Relaxed point defects in Ag3CdO4 (P-43n)

Each is one defect in a periodic cell, named by the atoms that it adds and removes. Nearby atoms may have rearranged, and its site needn't be the most stable one. Unless it was free, the lattice is the bulk crystal's, which may come from another functional.

One O vacancy (Ag24Cd8O31), relaxed in r2SCAN:
63
Lattice="5.9757 -5.9757 -5.9757 5.9757 5.9757 -5.9757 5.9757 5.9757 5.9757" pbc="T T T"
O 10.625 -1.303 -10.591
Ag 12.091 1.519 -9.155
Cd 9.054 2.922 -8.967
Cd 8.898 -2.991 -8.873
O 10.273 -1.644 -7.603
O 10.324 4.297 -7.62
Ag 8.926 0.003 -7.479
O 10.546 1.321 -7.301
O 7.336 4.649 -7.279
Cd 11.904 0.024 -6.031
Ag 7.453 2.981 -5.979
Ag 10.448 2.95 -5.973
Ag 13.439 2.97 -5.995
Cd 11.896 5.929 -5.951
Ag 7.495 -3.18 -5.836
O 4.675 -1.324 -4.65
O 7.26 1.292 -4.673
O 10.626 4.571 -4.655
Ag 8.945 -0.019 -4.488
Ag 14.933 5.973 -4.498
Ag 8.772 6.115 -4.456
O 7.675 -1.741 -4.269
O 10.259 1.655 -4.312
O 13.615 4.283 -4.32
O 7.547 4.373 -4.324
Cd 8.96 3.079 -3.053
Ag 5.999 -1.507 -2.981
Ag 5.954 1.501 -2.993
Ag 11.948 1.478 -2.994
Ag 5.943 4.524 -2.956
Ag 11.954 4.473 -3.025
Ag 11.932 7.464 -3.006
O 7.651 1.73 -1.733
O 10.307 4.348 -1.679
O 13.607 7.639 -1.692
O 7.682 7.675 -1.741
O 1.652 1.571 -1.602
Ag 3.02 -0.033 -1.451
Ag 8.96 0.053 -1.496
Ag 8.97 5.999 -1.507
O 13.272 4.651 -1.405
O 7.314 -1.309 -1.31
O 4.651 1.325 -1.301
O 10.648 1.361 -1.327
O 7.301 4.675 -1.324
O 10.642 7.314 -1.309
Ag 4.469 2.995 0.023
Ag 7.477 2.983 -0.021
Ag 10.5 3.02 -0.033
Cd 11.976 5.921 -0.047
Ag 10.456 8.96 0.053
O 7.268 1.302 1.285
O 4.666 4.666 1.338
O 7.278 7.26 1.292
Ag 8.959 5.954 1.501
O 10.349 1.652 1.571
O 4.234 1.706 1.699
O 7.706 4.242 1.676
O 10.218 7.651 1.73
Ag 6.029 4.48 2.984
Cd 3.087 3.087 3.087
O 4.395 4.395 4.395
Cd 5.922 5.922 5.922
